Relaxed structures from a DFT study of the gas-phase protolysis BCl3 + CH3OH → BCl2OCH3 + HCl

They can include metastable forms and fragments. Learned potentials proposed many of the starting structures.

A free molecule (1 B, 1 C, 2 Cl, 3 H and 1 O atoms, singlet), relaxed in ωB97X-D3(BJ):
8
pbc="F F F"
C -0.965 -0.031 0.62
H -1.577 -0.364 -0.232
H -1.026 1.064 0.703
H -1.334 -0.495 1.544
O 0.393 -0.447 0.455
B 1.152 -0.068 -0.576
Cl 0.552 0.992 -1.852
Cl 2.804 -0.651 -0.662

The reactants' complex (1 B, 1 C, 3 Cl, 4 H and 1 O atoms, singlet), relaxed in ωB97X-D3(BJ):
10
pbc="F F F"
Cl 0.201 -1.12 2.086
B 0.326 -1.242 0.289
Cl -0.455 -2.707 -0.446
Cl 2.001 -0.925 -0.355
C -0.227 1.335 -0.071
H -0.057 1.437 1.006
H 0.692 1.555 -0.629
H -1.067 1.963 -0.393
O -0.613 -0.052 -0.278
H -0.8 -0.244 -1.211
